Relaxed structures from a DFT study of an adlayer of NH on Ir(211)

They can include metastable forms and reference structures, such as a clean host or a free molecule. Learned potentials proposed many of the starting structures, and made any amorphous part.

A slab (H14Ir72N14), relaxed in rev-vdW-DF2 with the first 36 atoms held:
100
Lattice="10.5678 0 0 -2.1136 10.3543 0 0 0 25" pbc="T T F"
Ir 9.511 0.863 6
Ir 7.397 2.589 6
Ir 5.284 4.314 6
Ir 3.17 6.04 6
Ir 1.057 7.766 6
Ir -1.057 9.492 6
Ir 3.523 0 6.788
Ir 1.409 1.726 6.788
Ir -0.705 3.451 6.788
Ir 7.75 5.177 6.788
Ir 5.636 6.903 6.788
Ir 3.523 8.629 6.788
Ir 5.988 0.863 7.575
Ir 3.875 2.589 7.575
Ir 1.761 4.314 7.575
Ir -0.352 6.04 7.575
Ir 8.102 7.766 7.575
Ir 5.988 9.492 7.575
Ir 0 0 8.363
Ir 8.454 1.726 8.363
Ir 6.341 3.451 8.363
Ir 4.227 5.177 8.363
Ir 2.114 6.903 8.363
Ir 0 8.629 8.363
Ir 2.466 0.863 9.151
Ir 0.352 2.589 9.151
Ir 8.806 4.314 9.151
Ir 6.693 6.04 9.151
Ir 4.579 7.766 9.151
Ir 2.466 9.492 9.151
Ir 7.045 0 9.938
Ir 4.932 1.726 9.938
Ir 2.818 3.451 9.938
Ir 0.705 5.177 9.938
Ir -1.409 6.903 9.938
Ir 7.045 8.629 9.938
Ir 9.507 0.858 10.679
Ir 7.393 2.584 10.716
Ir 5.277 4.315 10.72
Ir 3.169 6.038 10.689
Ir 1.059 7.759 10.72
Ir -1.061 9.486 10.716
Ir 1.419 1.729 11.476
Ir -0.703 3.462 11.476
Ir 7.741 5.18 11.473
Ir 5.641 6.898 11.499
Ir 3.517 8.632 11.499
Ir 1.413 10.347 11.473
Ir 6.001 0.867 12.29
Ir 3.877 2.602 12.283
Ir 1.76 4.313 12.277
Ir -0.339 6.045 12.284
Ir 8.104 7.779 12.29
Ir 5.977 9.478 12.272
Ir 8.403 1.681 13.087
Ir 6.325 3.423 13.097
Ir 4.211 5.11 13.128
Ir 2.051 6.874 13.128
Ir -0.024 8.607 13.097
Ir 8.421 10.295 13.087
Ir 2.47 0.842 13.847
Ir 8.786 4.314 13.847
Ir 6.707 5.991 13.914
Ir 2.416 9.495 13.914
Ir 0.352 2.587 13.998
Ir 4.64 7.84 14.048
N 9.719 1.117 14.464
N 3.424 6.351 14.46
Ir 4.985 1.829 14.712
Ir -1.317 6.975 14.712
Ir 7.011 0.117 14.767
Ir 2.888 3.413 14.763
N 7.039 4.22 14.794
Ir 0.654 5.238 14.764
Ir 7.168 8.618 14.767
N 0.614 9.466 14.794
N 1.674 1.904 15.338
N -0.582 3.747 15.338
H 9.447 0.784 15.447
H 3.121 5.979 15.429
N 5.97 7.116 15.399
N 3.665 8.998 15.399
H 6.891 3.708 15.688
H 0.143 9.219 15.689
N 6.541 1.673 15.949
N 8.785 8.468 15.95
N 2.203 4.854 16.002
N 6.383 9.974 16.045
N 4.08 2.713 16.21
N -0.271 6.264 16.211
H 1.476 1.565 16.291
H 9.693 3.486 16.291
H 5.697 6.787 16.336
H 3.397 8.664 16.335
H 4.635 3.445 16.687
H 0.334 6.955 16.688
H 6.221 1.369 16.886
H 1.931 4.521 16.94
H 8.551 8.094 16.886
H 6.058 9.576 16.94

A slab (H14Ir72N14), relaxed in rev-vdW-DF2 with the first 36 atoms held:
100
Lattice="10.5678 0 0 -2.1136 10.3543 0 0 0 25" pbc="T T F"
Ir 9.511 0.863 6
Ir 7.397 2.589 6
Ir 5.284 4.314 6
Ir 3.17 6.04 6
Ir 1.057 7.766 6
Ir -1.057 9.492 6
Ir 3.523 0 6.788
Ir 1.409 1.726 6.788
Ir -0.705 3.451 6.788
Ir 7.75 5.177 6.788
Ir 5.636 6.903 6.788
Ir 3.523 8.629 6.788
Ir 5.988 0.863 7.575
Ir 3.875 2.589 7.575
Ir 1.761 4.314 7.575
Ir -0.352 6.04 7.575
Ir 8.102 7.766 7.575
Ir 5.988 9.492 7.575
Ir 0 0 8.363
Ir 8.454 1.726 8.363
Ir 6.341 3.451 8.363
Ir 4.227 5.177 8.363
Ir 2.114 6.903 8.363
Ir 0 8.629 8.363
Ir 2.466 0.863 9.151
Ir 0.352 2.589 9.151
Ir 8.806 4.314 9.151
Ir 6.693 6.04 9.151
Ir 4.579 7.766 9.151
Ir 2.466 9.492 9.151
Ir 7.045 0 9.938
Ir 4.932 1.726 9.938
Ir 2.818 3.451 9.938
Ir 0.705 5.177 9.938
Ir -1.409 6.903 9.938
Ir 7.045 8.629 9.938
Ir 9.514 0.865 10.719
Ir 7.404 2.591 10.686
Ir 5.282 4.314 10.705
Ir 3.159 6.03 10.719
Ir 1.059 7.758 10.707
Ir -1.071 9.485 10.728
Ir 1.412 1.746 11.437
Ir 3.534 0.004 11.464
Ir 9.86 3.452 11.491
Ir 7.722 5.163 11.527
Ir 5.631 6.886 11.519
Ir 3.538 8.626 11.463
Ir 5.984 0.852 12.267
Ir 3.876 2.584 12.285
Ir 1.734 4.308 12.296
Ir -0.36 6.03 12.27
Ir 8.123 7.778 12.284
Ir 5.997 9.514 12.278
Ir 8.444 1.673 13.097
Ir 6.236 3.432 13.118
Ir 4.234 5.084 13.12
Ir -0.053 8.607 13.099
Ir 8.449 10.332 13.115
Ir 2.032 6.867 13.183
Ir 2.459 0.869 13.73
Ir 0.336 2.483 13.923
Ir 6.669 6.002 13.942
Ir 2.442 9.575 13.909
Ir 8.869 4.364 14.006
Ir 4.618 7.853 13.992
N 7.623 2.906 14.426
N 3.474 6.33 14.458
N 1.238 8.165 14.531
Ir 4.836 1.703 14.707
Ir 2.879 3.379 14.711
Ir 7.124 0.094 14.775
N 0.791 0.719 14.816
Ir 0.783 5.095 14.792
Ir -1.421 7.015 14.782
Ir 7.107 8.802 14.786
H 7.316 2.603 15.398
N -0.424 3.611 15.387
N 7.96 5.496 15.391
H 3.229 5.98 15.428
N 5.942 7.239 15.351
N 3.714 9.032 15.358
H 0.978 7.766 15.493
H 0.66 0.221 15.718
N 6.321 1.463 16.019
N 0.079 6.51 16.041
N 8.666 8.533 15.986
N 2.296 4.723 16.062
N 3.686 2.332 16.164
H 9.852 3.295 16.323
H 7.708 5.138 16.323
H 5.653 6.996 16.311
H 3.489 8.716 16.313
N 6.26 9.898 16.252
H 8.996 0.341 16.482
H 6.047 1.085 16.939
H 4.143 2.843 16.939
H 8.394 8.248 16.942
H 2.017 4.319 16.97
H -0.229 6.157 16.961

A slab (H16Ir72N16), relaxed in rev-vdW-DF2 with the first 36 atoms held:
104
Lattice="10.5678 0 0 -2.1136 10.3543 0 0 0 25" pbc="T T F"
Ir 9.511 0.863 6
Ir 7.397 2.589 6
Ir 5.284 4.314 6
Ir 3.17 6.04 6
Ir 1.057 7.766 6
Ir -1.057 9.492 6
Ir 3.523 0 6.788
Ir 1.409 1.726 6.788
Ir -0.705 3.451 6.788
Ir 7.75 5.177 6.788
Ir 5.636 6.903 6.788
Ir 3.523 8.629 6.788
Ir 5.988 0.863 7.575
Ir 3.875 2.589 7.575
Ir 1.761 4.314 7.575
Ir -0.352 6.04 7.575
Ir 8.102 7.766 7.575
Ir 5.988 9.492 7.575
Ir 0 0 8.363
Ir 8.454 1.726 8.363
Ir 6.341 3.451 8.363
Ir 4.227 5.177 8.363
Ir 2.114 6.903 8.363
Ir 0 8.629 8.363
Ir 2.466 0.863 9.151
Ir 0.352 2.589 9.151
Ir 8.806 4.314 9.151
Ir 6.693 6.04 9.151
Ir 4.579 7.766 9.151
Ir 2.466 9.492 9.151
Ir 7.045 0 9.938
Ir 4.932 1.726 9.938
Ir 2.818 3.451 9.938
Ir 0.705 5.177 9.938
Ir -1.409 6.903 9.938
Ir 7.045 8.629 9.938
Ir 9.516 0.866 10.713
Ir 7.391 2.59 10.703
Ir 5.282 4.308 10.712
Ir 3.162 6.033 10.717
Ir 1.061 7.756 10.698
Ir -1.058 9.498 10.713
Ir 1.419 1.746 11.454
Ir -0.705 3.453 11.493
Ir 7.749 5.19 11.489
Ir 5.63 6.892 11.517
Ir 3.536 8.632 11.486
Ir 1.415 10.353 11.48
Ir 5.984 0.852 12.273
Ir 3.858 2.566 12.274
Ir 1.738 4.29 12.287
Ir -0.362 6.031 12.271
Ir 8.125 7.788 12.279
Ir 6.008 9.515 12.278
Ir 8.453 1.672 13.076
Ir 6.283 3.376 13.135
Ir 4.178 5.111 13.128
Ir 2.049 6.835 13.141
Ir -0.048 8.606 13.055
Ir 8.449 10.341 13.062
Ir 2.423 0.852 13.853
Ir 0.359 2.503 13.914
Ir 8.87 4.373 14.002
Ir 6.776 6.121 14.027
Ir 4.656 7.865 14.01
Ir 2.482 9.542 13.995
N 7.688 2.878 14.453
N 5.561 4.646 14.483
N 3.451 6.381 14.474
N 1.252 8.091 14.469
Ir 2.782 3.414 14.726
Ir 7.179 0.108 14.802
N 0.676 0.724 14.801
Ir 4.907 1.743 14.79
Ir 0.731 5.165 14.795
Ir -1.324 7.083 14.827
Ir 7.184 8.854 14.805
N 3.63 0.311 15.364
H 7.377 2.579 15.437
N -0.416 3.633 15.376
H 5.251 4.313 15.441
N 8.079 5.565 15.425
H 3.187 6.012 15.434
N 6.004 7.348 15.396
N 3.812 9.017 15.401
H 1.036 7.755 15.458
H 0.584 0.21 15.705
N 8.749 8.613 16.03
N 6.432 1.466 16.079
N 4.213 3.085 16.081
N 2.198 4.765 16.073
N 0.123 6.563 16.124
H 9.85 3.317 16.31
N 6.364 9.981 16.254
H 1.211 10.303 16.28
H 9.081 0.45 16.447
H 7.789 5.216 16.352
H 5.727 7.073 16.353
H 3.588 8.681 16.351
H 6.168 1.057 16.989
H 3.883 2.695 16.979
H 1.902 4.383 16.985
H -0.237 6.156 17.003
H 8.438 8.295 16.965

A slab (H16Ir72N16), relaxed in rev-vdW-DF2 with the first 36 atoms held:
104
Lattice="10.5678 0 0 -2.1136 10.3543 0 0 0 25" pbc="T T F"
Ir 9.511 0.863 6
Ir 7.397 2.589 6
Ir 5.284 4.314 6
Ir 3.17 6.04 6
Ir 1.057 7.766 6
Ir -1.057 9.492 6
Ir 3.523 0 6.788
Ir 1.409 1.726 6.788
Ir -0.705 3.451 6.788
Ir 7.75 5.177 6.788
Ir 5.636 6.903 6.788
Ir 3.523 8.629 6.788
Ir 5.988 0.863 7.575
Ir 3.875 2.589 7.575
Ir 1.761 4.314 7.575
Ir -0.352 6.04 7.575
Ir 8.102 7.766 7.575
Ir 5.988 9.492 7.575
Ir 0 0 8.363
Ir 8.454 1.726 8.363
Ir 6.341 3.451 8.363
Ir 4.227 5.177 8.363
Ir 2.114 6.903 8.363
Ir 0 8.629 8.363
Ir 2.466 0.863 9.151
Ir 0.352 2.589 9.151
Ir 8.806 4.314 9.151
Ir 6.693 6.04 9.151
Ir 4.579 7.766 9.151
Ir 2.466 9.492 9.151
Ir 7.045 0 9.938
Ir 4.932 1.726 9.938
Ir 2.818 3.451 9.938
Ir 0.705 5.177 9.938
Ir -1.409 6.903 9.938
Ir 7.045 8.629 9.938
Ir 9.515 0.867 10.713
Ir 7.39 2.593 10.707
Ir 5.281 4.306 10.716
Ir 3.166 6.032 10.718
Ir 1.063 7.754 10.693
Ir -1.058 9.496 10.713
Ir 1.417 1.747 11.451
Ir -0.705 3.454 11.492
Ir 7.745 5.187 11.494
Ir 5.629 6.888 11.521
Ir 3.539 8.634 11.483
Ir 1.415 10.351 11.475
Ir 5.992 0.852 12.27
Ir 3.857 2.562 12.281
Ir 1.73 4.294 12.283
Ir -0.363 6.03 12.268
Ir 8.122 7.788 12.28
Ir 6.01 9.52 12.277
Ir -0.046 8.598 13.049
Ir 8.462 1.677 13.083
Ir 6.282 3.371 13.143
Ir 4.167 5.106 13.133
Ir 2.052 6.837 13.125
Ir 8.451 10.344 13.063
Ir 2.428 0.834 13.828
Ir 0.369 2.506 13.917
Ir 8.892 4.384 14.01
Ir 6.785 6.13 14.029
Ir 4.684 7.896 14.011
Ir 2.507 9.523 13.986
N 3.474 6.417 14.447
N 7.699 2.891 14.453
N 5.559 4.648 14.492
N 1.261 8.085 14.458
Ir 2.803 3.414 14.735
Ir 7.165 0.15 14.828
N 0.688 0.731 14.8
Ir 4.857 1.764 14.817
Ir 0.761 5.172 14.802
Ir -1.318 7.092 14.838
Ir 7.185 8.879 14.816
N 3.631 0.277 15.317
H 7.38 2.605 15.436
N -0.393 3.643 15.384
N 8.088 5.571 15.428
H 3.199 6.038 15.411
N 6.018 7.361 15.402
H 1.05 7.756 15.45
N 3.825 9.03 15.409
H 5.325 4.393 15.459
H 0.602 0.23 15.71
N 2.301 4.84 16.042
N 8.754 8.625 16.031
N 6.401 1.533 16.09
N 0.135 6.568 16.126
H 3.333 0.013 16.268
N 3.795 2.667 16.266
H 9.872 3.32 16.314
N 6.364 10.009 16.263
H 7.806 5.223 16.359
H 5.736 7.093 16.36
H 3.591 8.684 16.354
H 9.083 0.474 16.464
H 4.308 3.358 16.843
H 6.141 1.143 17.01
H 2.037 4.465 16.966
H -0.221 6.166 17.009
H 8.457 8.322 16.974

A slab (H18Ir72N18), relaxed in rev-vdW-DF2 with the first 36 atoms held:
108
Lattice="10.5678 0 0 -2.1136 10.3543 0 0 0 25" pbc="T T F"
Ir 9.511 0.863 6
Ir 7.397 2.589 6
Ir 5.284 4.314 6
Ir 3.17 6.04 6
Ir 1.057 7.766 6
Ir -1.057 9.492 6
Ir 3.523 0 6.788
Ir 1.409 1.726 6.788
Ir -0.705 3.451 6.788
Ir 7.75 5.177 6.788
Ir 5.636 6.903 6.788
Ir 3.523 8.629 6.788
Ir 5.988 0.863 7.575
Ir 3.875 2.589 7.575
Ir 1.761 4.314 7.575
Ir -0.352 6.04 7.575
Ir 8.102 7.766 7.575
Ir 5.988 9.492 7.575
Ir 0 0 8.363
Ir 8.454 1.726 8.363
Ir 6.341 3.451 8.363
Ir 4.227 5.177 8.363
Ir 2.114 6.903 8.363
Ir 0 8.629 8.363
Ir 2.466 0.863 9.151
Ir 0.352 2.589 9.151
Ir 8.806 4.314 9.151
Ir 6.693 6.04 9.151
Ir 4.579 7.766 9.151
Ir 2.466 9.492 9.151
Ir 7.045 0 9.938
Ir 4.932 1.726 9.938
Ir 2.818 3.451 9.938
Ir 0.705 5.177 9.938
Ir -1.409 6.903 9.938
Ir 7.045 8.629 9.938
Ir 9.513 0.865 10.711
Ir 7.399 2.591 10.711
Ir 5.286 4.316 10.711
Ir 3.172 6.042 10.711
Ir 1.058 7.768 10.711
Ir -1.055 9.493 10.711
Ir 3.531 0.01 11.486
Ir 1.417 1.736 11.486
Ir -0.696 3.462 11.486
Ir 7.758 5.187 11.486
Ir 5.644 6.913 11.486
Ir 3.531 8.639 11.486
Ir 5.987 0.861 12.264
Ir 3.873 2.587 12.264
Ir 1.76 4.312 12.264
Ir -0.354 6.038 12.264
Ir 8.1 7.764 12.264
Ir 5.987 9.489 12.264
Ir 8.403 1.663 13.109
Ir 6.289 3.388 13.109
Ir 4.176 5.114 13.109
Ir 2.062 6.84 13.109
Ir -0.051 8.566 13.109
Ir 8.403 10.291 13.109
Ir 2.532 0.944 13.986
Ir 0.419 2.67 13.986
Ir 8.873 4.395 13.986
Ir 6.759 6.121 13.986
Ir 4.646 7.847 13.986
Ir 2.532 9.572 13.986
N 9.782 1.194 14.454
N 7.668 2.92 14.454
N 5.555 4.646 14.454
N 3.441 6.371 14.454
N 1.327 8.097 14.454
N -0.786 9.823 14.453
Ir 7.117 0.088 14.869
Ir 5.003 1.814 14.868
Ir 2.89 3.539 14.868
Ir 0.776 5.265 14.869
Ir -1.337 6.991 14.869
Ir 7.117 8.717 14.869
N 3.802 0.341 15.415
H 9.527 0.883 15.445
N 1.688 2.067 15.415
H 7.413 2.608 15.445
N -0.425 3.793 15.415
H 5.3 4.334 15.446
N 8.029 5.519 15.415
H 3.186 6.06 15.445
N 5.916 7.245 15.415
H 1.073 7.786 15.445
N 3.802 8.97 15.415
H -1.041 9.511 15.445
N 6.498 1.487 16.171
N 4.384 3.212 16.171
N 2.271 4.939 16.171
N 0.157 6.664 16.172
N 8.612 8.39 16.171
N 6.498 10.115 16.172
H 1.376 1.687 16.324
H 9.832 3.412 16.324
H 7.717 5.139 16.324
H 5.605 6.864 16.324
H 3.49 8.59 16.324
H 1.378 10.315 16.324
H 6.173 1.09 17.07
H 4.059 2.815 17.07
H 1.946 4.541 17.07
H -0.167 6.267 17.07
H 8.287 7.993 17.07
H 6.173 9.718 17.07

A slab (H18Ir72N18), relaxed in rev-vdW-DF2 with the first 36 atoms held:
108
Lattice="10.5678 0 0 -2.1136 10.3543 0 0 0 25" pbc="T T F"
Ir 9.511 0.863 6
Ir 7.397 2.589 6
Ir 5.284 4.314 6
Ir 3.17 6.04 6
Ir 1.057 7.766 6
Ir -1.057 9.492 6
Ir 3.523 0 6.788
Ir 1.409 1.726 6.788
Ir -0.705 3.451 6.788
Ir 7.75 5.177 6.788
Ir 5.636 6.903 6.788
Ir 3.523 8.629 6.788
Ir 5.988 0.863 7.575
Ir 3.875 2.589 7.575
Ir 1.761 4.314 7.575
Ir -0.352 6.04 7.575
Ir 8.102 7.766 7.575
Ir 5.988 9.492 7.575
Ir 0 0 8.363
Ir 8.454 1.726 8.363
Ir 6.341 3.451 8.363
Ir 4.227 5.177 8.363
Ir 2.114 6.903 8.363
Ir 0 8.629 8.363
Ir 2.466 0.863 9.151
Ir 0.352 2.589 9.151
Ir 8.806 4.314 9.151
Ir 6.693 6.04 9.151
Ir 4.579 7.766 9.151
Ir 2.466 9.492 9.151
Ir 7.045 0 9.938
Ir 4.932 1.726 9.938
Ir 2.818 3.451 9.938
Ir 0.705 5.177 9.938
Ir -1.409 6.903 9.938
Ir 7.045 8.629 9.938
Ir 9.513 0.865 10.708
Ir 7.402 2.589 10.714
Ir 5.285 4.315 10.71
Ir 3.172 6.042 10.711
Ir 1.057 7.767 10.71
Ir -1.057 9.496 10.714
Ir 3.532 0.01 11.485
Ir 1.415 1.734 11.49
Ir -0.698 3.459 11.49
Ir 7.758 5.188 11.485
Ir 5.646 6.912 11.481
Ir 3.529 8.639 11.481
Ir 5.984 0.861 12.266
Ir 3.871 2.587 12.263
Ir 1.758 4.31 12.268
Ir -0.353 6.036 12.262
Ir 8.101 7.761 12.266
Ir 5.986 9.488 12.268
Ir 8.401 1.665 13.108
Ir 6.285 3.387 13.105
Ir 4.178 5.113 13.109
Ir 2.061 6.842 13.109
Ir -0.052 8.56 13.106
Ir 8.406 10.29 13.107
Ir 2.545 0.957 13.99
Ir 0.416 2.667 13.991
Ir 8.883 4.411 13.99
Ir 6.768 6.101 13.985
Ir 4.646 7.847 13.966
Ir 2.511 9.577 13.986
N 7.675 2.936 14.441
N 3.443 6.374 14.45
N -0.772 9.833 14.441
N 9.769 1.178 14.467
N 5.553 4.639 14.455
N 1.321 8.095 14.456
Ir 7.153 0.072 14.889
Ir 5.029 1.799 14.882
Ir 2.893 3.542 14.872
Ir 0.778 5.269 14.872
Ir -1.356 7.013 14.883
Ir 7.094 8.747 14.888
N 3.805 0.344 15.426
H 9.578 0.943 15.449
N 1.692 2.072 15.42
H 7.422 2.618 15.434
N -0.421 3.798 15.42
H 5.298 4.324 15.448
N 8.03 5.522 15.427
H 3.191 6.065 15.444
N 5.925 7.244 15.379
H 1.065 7.782 15.449
N 3.8 8.98 15.379
H -1.034 9.522 15.434
N 6.553 1.499 16.166
N 4.391 3.205 16.169
N 2.278 4.947 16.17
N 0.149 6.669 16.169
N 8.611 8.446 16.166
H 1.396 1.692 16.334
H 9.834 3.434 16.335
H 7.715 5.134 16.33
H 5.622 6.954 16.324
H 3.577 8.626 16.324
H 1.375 10.313 16.331
N 6.197 9.745 16.391
H 8.918 0.122 16.816
H 6.264 1.111 17.079
H 4.071 2.824 17.075
H 1.962 4.561 17.076
H -0.159 6.277 17.076
H 8.286 8.087 17.079

A slab (H18Ir72N18), relaxed in rev-vdW-DF2 with the first 36 atoms held:
108
Lattice="10.5678 0 0 -2.1136 10.3543 0 0 0 25" pbc="T T F"
Ir 9.511 0.863 6
Ir 7.397 2.589 6
Ir 5.284 4.314 6
Ir 3.17 6.04 6
Ir 1.057 7.766 6
Ir -1.057 9.492 6
Ir 3.523 0 6.788
Ir 1.409 1.726 6.788
Ir -0.705 3.451 6.788
Ir 7.75 5.177 6.788
Ir 5.636 6.903 6.788
Ir 3.523 8.629 6.788
Ir 5.988 0.863 7.575
Ir 3.875 2.589 7.575
Ir 1.761 4.314 7.575
Ir -0.352 6.04 7.575
Ir 8.102 7.766 7.575
Ir 5.988 9.492 7.575
Ir 0 0 8.363
Ir 8.454 1.726 8.363
Ir 6.341 3.451 8.363
Ir 4.227 5.177 8.363
Ir 2.114 6.903 8.363
Ir 0 8.629 8.363
Ir 2.466 0.863 9.151
Ir 0.352 2.589 9.151
Ir 8.806 4.314 9.151
Ir 6.693 6.04 9.151
Ir 4.579 7.766 9.151
Ir 2.466 9.492 9.151
Ir 7.045 0 9.938
Ir 4.932 1.726 9.938
Ir 2.818 3.451 9.938
Ir 0.705 5.177 9.938
Ir -1.409 6.903 9.938
Ir 7.045 8.629 9.938
Ir 9.511 0.862 10.71
Ir 7.402 2.591 10.724
Ir 5.292 4.312 10.686
Ir 3.167 6.045 10.724
Ir 1.05 7.777 10.711
Ir -1.063 9.485 10.717
Ir 3.525 0.014 11.498
Ir 1.412 1.729 11.503
Ir -0.693 3.461 11.493
Ir 7.746 5.167 11.504
Ir 5.632 6.891 11.502
Ir 3.531 8.647 11.481
Ir 5.991 0.861 12.25
Ir 1.754 4.307 12.245
Ir 3.866 2.597 12.256
Ir -0.324 6.049 12.262
Ir 8.099 7.76 12.256
Ir 5.983 9.485 12.259
Ir 8.413 1.65 13.089
Ir 6.237 3.467 13.101
Ir 4.208 5.142 13.146
Ir 2.124 6.801 13.129
Ir -0.055 8.573 13.104
Ir 8.399 10.294 13.113
Ir 6.751 6.07 13.863
Ir 2.556 1.001 14.031
Ir 0.452 2.76 14.001
Ir 8.938 4.442 13.989
Ir 4.588 7.822 13.957
Ir 2.583 9.618 13.974
N 9.82 1.256 14.424
N 7.692 2.985 14.353
N 1.371 8.132 14.397
N 3.433 6.329 14.539
N -0.772 9.845 14.459
N 5.054 4.028 14.742
Ir 7.119 8.653 14.838
Ir 7.142 0.095 14.875
Ir -1.39 7.024 14.882
Ir 4.991 1.906 15.047
Ir 0.81 5.321 14.974
Ir 2.998 3.54 15.093
N 5.889 7.168 15.311
N 3.865 0.345 15.407
H 9.565 0.912 15.406
N 1.674 2.13 15.43
H 7.453 2.664 15.352
N 7.981 5.508 15.357
H 1.105 7.861 15.39
N 3.816 8.965 15.416
H -0.978 9.592 15.433
N -0.42 3.841 15.453
H 5.466 4.503 15.557
N 6.573 10.104 16.107
N 6.636 1.564 16.155
N 0.144 6.8 16.16
H 1.335 1.761 16.334
H 9.799 3.421 16.33
H 7.714 5.206 16.308
H 5.656 6.842 16.263
H 3.472 8.56 16.303
H 1.48 10.304 16.322
N 2.245 4.953 16.37
N 8.254 8.005 16.372
H 2.883 5.754 16.466
N 4.128 2.835 16.633
H -1.734 8.765 16.786
H 6.307 9.727 17.031
H 6.418 1.258 17.116
H 3.563 2.128 17.145
H -0.19 6.478 17.084
H 1.948 4.595 17.285

A slab (H18Ir72N18), relaxed in rev-vdW-DF2 with the first 36 atoms held:
108
Lattice="10.5678 0 0 -2.1136 10.3543 0 0 0 25" pbc="T T F"
Ir 9.511 0.863 6
Ir 7.397 2.589 6
Ir 5.284 4.314 6
Ir 3.17 6.04 6
Ir 1.057 7.766 6
Ir -1.057 9.492 6
Ir 3.523 0 6.788
Ir 1.409 1.726 6.788
Ir -0.705 3.451 6.788
Ir 7.75 5.177 6.788
Ir 5.636 6.903 6.788
Ir 3.523 8.629 6.788
Ir 5.988 0.863 7.575
Ir 3.875 2.589 7.575
Ir 1.761 4.314 7.575
Ir -0.352 6.04 7.575
Ir 8.102 7.766 7.575
Ir 5.988 9.492 7.575
Ir 0 0 8.363
Ir 8.454 1.726 8.363
Ir 6.341 3.451 8.363
Ir 4.227 5.177 8.363
Ir 2.114 6.903 8.363
Ir 0 8.629 8.363
Ir 2.466 0.863 9.151
Ir 0.352 2.589 9.151
Ir 8.806 4.314 9.151
Ir 6.693 6.04 9.151
Ir 4.579 7.766 9.151
Ir 2.466 9.492 9.151
Ir 7.045 0 9.938
Ir 4.932 1.726 9.938
Ir 2.818 3.451 9.938
Ir 0.705 5.177 9.938
Ir -1.409 6.903 9.938
Ir 7.045 8.629 9.938
Ir 9.516 0.864 10.711
Ir 7.402 2.588 10.712
Ir 5.285 4.315 10.71
Ir 3.171 6.042 10.71
Ir 1.056 7.77 10.712
Ir -1.057 9.496 10.711
Ir 3.53 0.01 11.488
Ir 1.413 1.731 11.495
Ir -0.696 3.461 11.488
Ir 7.76 5.188 11.481
Ir 5.645 6.914 11.479
Ir 3.531 8.641 11.482
Ir 5.983 0.863 12.262
Ir 3.87 2.586 12.266
Ir 1.76 4.309 12.265
Ir -0.351 6.035 12.262
Ir 8.102 7.762 12.27
Ir 5.985 9.491 12.27
Ir 8.397 1.669 13.102
Ir 6.286 3.392 13.105
Ir 4.178 5.117 13.109
Ir 2.066 6.838 13.105
Ir -0.045 8.561 13.102
Ir 8.404 10.293 13.109
Ir 2.538 0.948 13.995
Ir 0.422 2.676 13.995
Ir 8.886 4.393 13.986
Ir 6.769 6.119 13.975
Ir 4.641 7.856 13.975
Ir 2.527 9.586 13.986
N 7.671 2.932 14.442
N 1.338 8.103 14.442
N 9.769 1.191 14.46
N 5.559 4.652 14.452
N 3.446 6.378 14.452
N -0.787 9.81 14.46
Ir 7.166 0.067 14.883
Ir 5.024 1.809 14.874
Ir 2.894 3.545 14.867
Ir 0.766 5.285 14.874
Ir -1.368 7.034 14.882
Ir 7.147 8.753 14.938
N 3.81 0.349 15.426
H 9.567 0.95 15.439
N 1.695 2.076 15.423
H 7.415 2.609 15.437
N -0.421 3.803 15.426
H 5.304 4.337 15.445
N 8.043 5.526 15.391
H 3.188 6.064 15.445
N 5.937 7.272 15.365
H 1.073 7.787 15.437
N 3.806 8.986 15.392
H -0.982 9.564 15.44
N 6.547 1.497 16.152
N 4.394 3.216 16.162
N 2.272 4.949 16.161
N 0.156 6.714 16.152
H 1.399 1.713 16.345
H 9.832 3.434 16.339
H 7.744 5.232 16.335
H 5.703 6.985 16.329
H 3.576 8.635 16.336
H 1.398 10.321 16.339
N 8.36 8.055 16.39
N 6.221 9.803 16.389
H 8.896 0.208 16.831
H -1.577 8.757 16.832
H 6.263 1.117 17.07
H 4.079 2.84 17.072
H 1.967 4.566 17.072
H -0.159 6.36 17.069
